Relaxed structures from a DFT study of an O vacancy near the interface of monoclinic ZrO2(001) on amorphous SiO2

They can include metastable forms and reference structures, such as a clean host or a free molecule. Learned potentials proposed many of the starting structures, and made any amorphous part.

A periodic cell (O355Si78Zr100, charge -2), relaxed in HSE06:
533
Lattice="11.6852 11.6515 0 -11.4247 11.6515 0 0 0 26.6745" pbc="T T T"
O 0.556 4.128 0.094
O 2.893 8.719 0.119
O -3.539 8.881 0.098
O 8.019 8.904 0.13
O -8.052 11.433 0.109
O 3.501 11.432 0.108
O 0.672 15.777 0.104
O 3.02 20.373 0.137
O -0.936 1.848 0.153
O 1.191 6.816 0.227
O -0.806 13.486 0.151
O 1.31 18.469 0.244
O -5.184 15.844 0.369
O 6.388 15.854 0.358
O -1.828 5.367 0.523
O 0.597 9.391 0.527
O -8.612 13.966 0.536
O 2.936 13.963 0.54
O 0.721 21.045 0.541
O -3.898 11.928 0.641
O -1.697 17.009 0.563
Zr -5.782 11.49 0.667
Zr 5.762 11.497 0.697
O 7.65 11.931 0.656
O -6.111 7.102 0.832
O 5.458 7.103 0.823
Zr 3.538 6.832 1.021
Zr -1.473 9.086 0.999
Zr 3.655 18.487 1.043
Zr -1.342 20.736 1.021
Zr 0.814 2.26 1.286
Zr -3.701 4.524 1.294
Zr 0.943 13.908 1.287
Zr -3.588 16.173 1.306
Zr 9.33 12.451 1.449
Zr -6.639 14.872 1.442
Zr 4.929 14.882 1.438
Zr -2.228 12.458 1.453
Zr 0.136 5.648 1.619
Zr -9.114 10.197 1.6
Zr 2.434 10.191 1.587
Zr 0.264 17.295 1.635
Zr -4.699 8.063 1.693
Zr 6.863 8.054 1.711
O 3.68 4.936 1.806
O -10.197 11.99 1.826
O 1.348 11.983 1.819
O 3.807 16.581 1.803
O -5.642 9.833 1.905
O 5.916 9.822 1.914
O -3.029 14.366 1.862
O 8.526 14.363 1.853
O -0.823 7.429 2.037
O -0.694 19.075 2.054
O -1.361 10.797 2.427
O 10.197 10.792 2.438
O -5.921 13.127 2.399
O 5.633 13.124 2.39
O -3.767 6.233 2.482
O -3.633 17.877 2.503
O 0.907 3.829 2.585
O -8.248 8.458 2.618
O 3.304 8.454 2.607
O 1.04 15.476 2.591
O -2.864 8.744 2.733
O -0.631 1.761 2.784
O 1.734 6.328 2.826
O 8.696 8.737 2.757
O -7.667 11.056 2.841
O 3.894 11.055 2.821
O -0.502 13.412 2.791
O 1.876 17.983 2.83
O -5.061 15.692 2.888
O 6.495 15.695 2.873
O -1.165 5.172 3.224
O 1.249 9.83 3.291
O -3.236 12.227 3.318
O 8.328 12.226 3.319
O -7.879 14.53 3.261
O 3.691 14.533 3.265
O -1.015 16.825 3.27
O 1.382 21.486 3.3
O -5.618 7.67 3.528
O 5.929 7.658 3.534
Zr -1.986 7.048 3.746
Zr -11.201 11.674 3.718
Zr 0.348 11.663 3.713
Zr 2.646 4.665 3.758
Zr 4.88 9.442 3.796
Zr -6.67 9.451 3.806
Zr -4.228 13.971 3.767
Zr 7.344 13.976 3.751
Zr 2.782 16.313 3.753
Zr -1.849 18.698 3.771
Zr -2.827 10.403 4.135
Zr 8.743 10.405 4.141
Zr -7.432 12.733 4.08
Zr 4.129 12.726 4.063
Zr -0.613 3.408 4.197
Zr -5.191 5.758 4.208
Zr 1.787 8.014 4.172
Zr -0.484 15.045 4.212
Zr -5.058 17.4 4.229
Zr 1.919 19.677 4.178
O -2.625 3.073 4.547
O 4.364 5.425 4.528
O -4.843 10.134 4.504
O 6.719 10.122 4.494
O -9.477 12.44 4.475
O 2.079 12.449 4.453
O 4.491 17.091 4.513
O -0.237 7.612 4.607
O -2.494 14.704 4.569
O -0.097 19.272 4.612
O 1.292 3.692 5.145
O -3.296 6.014 5.138
O -0.946 10.67 5.077
O 10.626 10.674 5.085
O -5.541 13.002 5.087
O 6.021 13.005 5.063
O 1.434 15.336 5.144
O -7.895 8.348 5.2
O 3.656 8.345 5.195
O -3.153 17.653 5.158
O -0.306 1.505 5.386
O 2.094 6.139 5.438
O -2.52 8.472 5.389
O -7.123 10.824 5.405
O 4.434 10.818 5.388
O -0.173 13.143 5.397
O 6.803 15.474 5.434
O 2.226 17.787 5.447
O -2.372 20.114 5.422
O -4.755 15.468 5.456
O -0.999 4.494 5.94
O 1.363 9.082 5.934
O -7.822 13.749 5.935
O 3.742 13.732 5.936
O -3.219 11.426 5.963
O 8.349 11.42 5.955
O -0.853 16.086 5.999
O 1.5 20.726 5.954
O -5.568 6.666 6.081
O 5.999 6.662 6.096
Zr 6.343 11.06 6.341
Zr 1.731 13.406 6.347
Zr 1.592 1.766 6.368
Zr -3.007 4.105 6.406
Zr 3.951 6.397 6.447
Zr -0.625 8.713 6.383
Zr -5.229 11.078 6.372
Zr -2.885 15.729 6.422
Zr 4.083 18.076 6.433
Zr -0.478 20.349 6.411
Zr 0.746 5.132 6.84
Zr -3.813 7.436 6.823
Zr 3.126 9.735 6.789
Zr -8.426 9.76 6.809
Zr -1.476 12.103 6.777
Zr 10.119 12.093 6.766
Zr -6.109 14.447 6.802
Zr 5.479 14.442 6.755
Zr 0.902 16.767 6.831
Zr -3.666 19.06 6.841
O -4.794 9.22 7.135
O 6.794 9.213 7.138
O 2.168 11.546 7.083
O -9.36 11.567 7.119
O 4.378 4.588 7.207
O -2.377 13.931 7.227
O 9.171 13.923 7.164
O 4.521 16.235 7.175
O -0.11 6.973 7.305
O -0.01 18.572 7.284
O 1.638 3.437 7.748
O -0.613 10.388 7.68
O -5.187 12.734 7.734
O 6.346 12.724 7.683
O -0.48 22.029 7.688
O -2.971 5.742 7.794
O -7.542 8.047 7.806
O 4.029 8.039 7.807
O 1.77 15.051 7.752
O -2.796 17.358 7.809
O 0.132 1.298 7.996
O -2.131 8.271 8.035
O -6.727 10.62 8
O 4.835 10.603 7.971
O 0.243 12.95 8.009
O 7.207 15.314 8.033
O 2.44 6.005 8.066
O -4.348 15.298 8.063
O 2.599 17.624 8.079
O -1.981 19.907 8.097
O 1.994 9.368 8.536
O 8.995 11.743 8.547
O -0.476 4.757 8.558
O -2.557 11.756 8.574
O -7.172 14.101 8.575
O 4.421 14.119 8.575
O 2.137 21.045 8.553
O -4.865 7.121 8.716
O 6.729 7.11 8.72
O -0.195 16.406 8.662
Zr 1.099 11.214 8.928
Zr -5.849 8.912 9.005
Zr 5.734 8.897 8.982
Zr -10.432 11.252 8.978
Zr -3.501 13.548 9.028
Zr 8.107 13.567 8.955
Zr 3.459 15.909 9.022
Zr 3.225 4.254 9.081
Zr -1.248 6.572 9.097
Zr -1.112 18.226 9.141
Zr 4.86 12.269 9.312
Zr -2.098 9.916 9.392
Zr 9.46 9.946 9.39
Zr -6.727 12.301 9.387
Zr 0.256 14.587 9.434
Zr 0.204 3.004 9.47
Zr -4.427 5.286 9.472
Zr 2.512 7.607 9.492
Zr -4.254 16.887 9.481
Zr 2.633 19.3 9.501
O 2.854 11.906 9.703
O -4.098 9.63 9.751
O 7.464 9.616 9.782
O -8.703 11.884 9.787
O -1.907 2.459 9.913
O 5.24 16.608 9.884
O -6.265 16.652 9.899
O -1.727 14.089 9.962
O 0.656 18.826 9.974
O 0.566 6.989 10.077
O -0.201 10.228 10.235
O 6.747 12.522 10.293
O 2.134 14.864 10.348
O -0.098 21.878 10.25
O 2.126 3.02 10.397
O -7.127 7.81 10.419
O 4.467 7.866 10.419
O -4.84 12.541 10.39
O -2.388 17.08 10.44
O -2.568 5.462 10.452
O 0.465 0.986 10.644
O -6.354 10.306 10.591
O 5.2 10.337 10.556
O 0.604 12.653 10.612
O -4.04 14.995 10.628
O 7.463 14.995 10.578
O 2.951 5.74 10.718
O -1.738 8.015 10.696
O 2.968 17.291 10.678
O -1.642 19.636 10.813
O 2.125 8.887 11.138
O 4.458 13.295 11.099
O -7.126 13.35 11.128
O -2.492 11.037 11.165
O 9.036 11.063 11.184
O 2.242 20.575 11.161
O -0.326 3.744 11.34
O -0.113 15.57 11.299
O -4.838 6.177 11.542
O -4.616 17.896 11.543
Zr -2.343 3.647 11.637
Zr 4.837 6.034 11.61
Zr 2.456 12.876 11.578
Zr -4.411 10.519 11.675
Zr 7.123 10.557 11.655
Zr -9.114 12.983 11.692
Zr -2.199 15.287 11.665
Zr 4.858 17.647 11.662
Zr 1.339 4.801 11.753
Zr 0.111 8.327 11.759
Zr 6.272 13.881 11.827
Zr 0.258 19.998 11.767
Zr 3.873 9.556 11.91
Zr -0.722 11.636 11.885
Zr 10.831 11.651 11.902
Zr -7.683 9.595 11.974
Zr -5.399 13.816 12.04
Zr 1.662 16.286 12.067
Zr -3.043 7.042 12.418
O -3.87 8.803 12.361
O 7.598 8.863 12.443
O 3.012 11.222 12.352
O -8.46 11.272 12.416
Zr -2.912 18.786 12.441
O 5.149 15.544 12.536
O -6.437 15.666 12.562
O 1.588 18.573 12.611
O -0.436 9.934 12.747
O 1.51 6.991 12.75
O -0.335 21.586 12.761
O 2.435 3.203 12.896
O 7.343 12.339 12.942
O -1.706 13.324 12.889
O 9.794 13.277 12.913
O 2.676 14.572 12.901
O -7.559 7.759 13.029
O -4.077 12.239 12.966
O -2.103 4.973 13.107
O -1.006 7.14 13.127
O 4.044 7.808 13.051
O 5.468 10.625 13.13
O -3.764 14.697 13.14
O 7.77 14.736 13.101
O -2.031 16.654 13.141
O -5.984 10.428 13.175
O 0.809 12.288 13.244
O -10.726 12.299 13.252
O 3.414 17.08 13.323
O -0.853 18.776 13.257
Si 3.714 3.892 13.58
O 3.398 5.519 13.6
O -6.46 13.045 13.617
O 4.911 13.288 13.635
Si 4.133 14.805 13.583
Si 2.85 18.577 13.616
Si -0.614 5.526 13.669
Si 2.775 7.028 13.715
Si -3.11 13.325 13.718
Si 8.39 13.364 13.71
O 0.573 16.472 13.688
Si -0.778 17.275 13.982
Si -6.27 11.589 14.29
Si 5.161 11.743 14.256
O 1.74 21.513 14.307
O -3.471 6.969 14.371
O 1.6 9.91 14.367
O -3.255 18.688 14.438
Si -10.68 11.341 14.538
Si 0.804 11.36 14.55
O -7.514 10.995 15.132
O -0.693 11.055 15.145
O 3.885 11.239 15.066
O -7.461 15.069 15.056
O 4.05 15.198 15.109
O 2.431 19.088 15.099
O 2.404 7.543 15.203
O 10.937 11.085 15.17
O -3.192 13.303 15.348
O 8.304 13.344 15.337
O -0.663 5.305 15.352
O 6.233 11.918 15.443
O -5.194 11.749 15.5
O -2.404 9.041 15.619
O -0.947 17.054 15.587
Si 1.767 20.487 15.576
Si 1.681 8.921 15.659
O 9.089 9.184 15.67
Si -3.151 7.597 15.797
O -9.809 11.987 15.76
O 1.593 12.045 15.818
Si -3.084 19.391 15.857
O 0.229 20.351 16.038
Si -1.09 9.808 16.111
Si -0.936 21.488 16.107
O 0.163 8.765 16.162
Si -8.554 11.119 16.328
Si 2.922 11.274 16.34
Si -4.501 12.958 16.289
Si 6.998 13.043 16.293
O 6.888 7.944 16.513
O -5.429 14.294 16.512
O 6.114 14.399 16.536
Si -6.815 15.141 16.514
O -4.52 7.804 16.62
Si 4.736 15.273 16.552
O -9.056 9.61 16.716
O 4.74 5.072 16.846
O -2.255 6.69 16.816
O 2.564 9.737 16.757
Si -0.973 5.718 16.887
O 4.904 16.849 16.85
O -2.291 18.583 17.049
Si -1.078 17.523 17.122
O 0.321 6.49 17.497
O -7.93 14.518 17.495
O -1.323 10.384 17.588
O 10.372 10.378 17.611
O -7.948 11.866 17.618
O 3.591 12.047 17.576
O 3.645 14.689 17.584
O 0.293 18.232 17.606
O 4.671 7.661 17.695
O -6.841 7.761 17.664
O 7.326 12.394 17.739
O -4.162 12.398 17.776
Si -5.325 8.338 17.883
Si 6.147 8.342 17.869
Si 4.274 6.11 18.005
O -5.092 9.924 17.977
O 6.325 9.938 17.999
Si 4.36 17.89 17.971
O -1.252 4.569 18.069
O 2.773 17.815 18.182
O 2.713 6.019 18.335
O -1.31 16.364 18.278
Si -8.329 13.242 18.382
Si 3.23 13.383 18.416
O 1.523 1.568 18.723
O 1.659 13.359 18.75
Si 1.23 6.405 18.818
Si -4.444 11.158 18.798
Si 7.063 11.154 18.773
Si 1.326 18.091 18.827
Si -1.423 10.703 19.151
Si 10.132 10.687 19.159
O 5.114 5.629 19.295
O -4.864 7.736 19.329
O 6.713 7.726 19.272
O 5.074 17.401 19.332
O 8.522 10.782 19.402
O -3.008 10.823 19.5
O -0.598 12.055 19.459
O 10.907 12.051 19.533
Si -0.73 4.368 19.621
O 1.253 7.8 19.622
O -7.424 13.347 19.703
O 4.142 13.399 19.732
Si -0.607 16.058 19.739
O 1.37 19.437 19.702
O 0.604 5.274 19.788
O 0.793 16.882 19.768
Si 0.404 1.437 19.887
O -5.552 11.47 19.936
O 6.008 11.507 19.945
Si 0.526 13.125 19.884
O -0.334 2.856 20.002
O -0.72 9.524 20.017
O -0.269 14.513 20.033
Si 6.221 6.445 20.123
Si -5.422 6.463 20.143
O -0.618 21.165 20.058
O -4.223 5.421 20.347
O -3.948 17.143 20.398
Si 0.723 8.998 20.541
O -9.73 10.182 20.522
O 1.842 10.183 20.491
Si 0.831 20.655 20.587
Si -6.578 12.433 20.72
Si 4.969 12.452 20.734
O -1.791 4.798 20.778
O -1.548 16.494 20.989
O -10.233 12.619 21.247
O 1.311 12.62 21.232
Si -3.204 4.987 21.517
O 5.507 6.837 21.535
O -5.593 13.403 21.549
O -6.07 6.85 21.582
Si -9.331 11.308 21.634
Si 2.215 11.307 21.612
O -7.728 11.631 21.583
O 3.816 11.637 21.569
O 5.946 13.392 21.596
Si -3.015 16.666 21.622
O 0.578 8.556 22.101
O -6.146 15.889 22.083
O 5.383 15.885 22.099
O 0.686 20.219 22.145
O 7.905 15.239 22.167
O -3.634 15.252 22.197
Si -5.143 14.666 22.429
Si 6.399 14.673 22.445
O -3.191 6.184 22.645
Si 5.099 5.743 22.658
Si 5.218 17.389 22.687
O -3.036 17.847 22.756
O -9.793 10.684 23.079
O 1.753 10.678 23.053
O 3.614 5.87 23.223
O 3.737 17.525 23.255
Si 0.778 9.412 23.464
Si 0.909 21.078 23.498
O -5.443 5.895 23.924
O -5.333 17.568 23.921
Si -4.031 6.651 23.979
O -0.651 9.919 24.001
O -5.335 14.124 23.952
O 6.223 14.156 23.977
O -0.513 21.586 24.044
Si -3.923 18.311 24.053
O -4.293 8.222 24.26
O 7.247 8.231 24.314
O -1.178 12.353 24.433
O 10.365 12.365 24.447
O -0.202 3.007 24.525
O 1.77 4.667 24.458
O -3.149 10.473 24.548
O -0.076 14.653 24.53
O 1.872 16.344 24.473
O 8.404 10.48 24.571
Si 3.271 5.195 24.666
O 1.357 8.499 24.665
O -7.859 13.117 24.679
O 3.701 13.119 24.683
Si 3.379 16.853 24.692
O 1.489 20.151 24.687
O -0.678 5.55 24.839
Si -1.627 10.851 24.872
Si 9.922 10.866 24.898
O -0.599 17.182 24.86
Si -6.57 14.101 24.98
Si 4.98 14.112 24.994
O -7.201 15.577 25.014
O 4.327 15.58 25.043
Si 0.378 4.383 25.16
Si 0.483 16.034 25.172
Si -0.342 1.627 25.311
O -3.246 6.074 25.267
Si -4.16 9.46 25.328
Si -0.211 13.267 25.308
Si 7.39 9.48 25.364
O -3.169 17.727 25.363
O -10.264 12.728 25.745
O 1.293 12.722 25.738
O 3.473 6.23 25.832
Si -1.74 6.266 25.825
O -5.486 10.265 25.756
O 6.06 10.281 25.779
Si -1.636 17.909 25.865
O 3.587 17.889 25.854
O -1.308 7.779 26.077
Si -8.631 12.763 26.068
Si 2.923 12.762 26.068
O -1.195 19.421 26.1
Si 1.395 8.301 26.27
Si 1.522 19.953 26.29
O -6.143 13.51 26.441
O -1.492 10.83 26.488
O 10.058 10.847 26.514
O 5.408 13.519 26.453
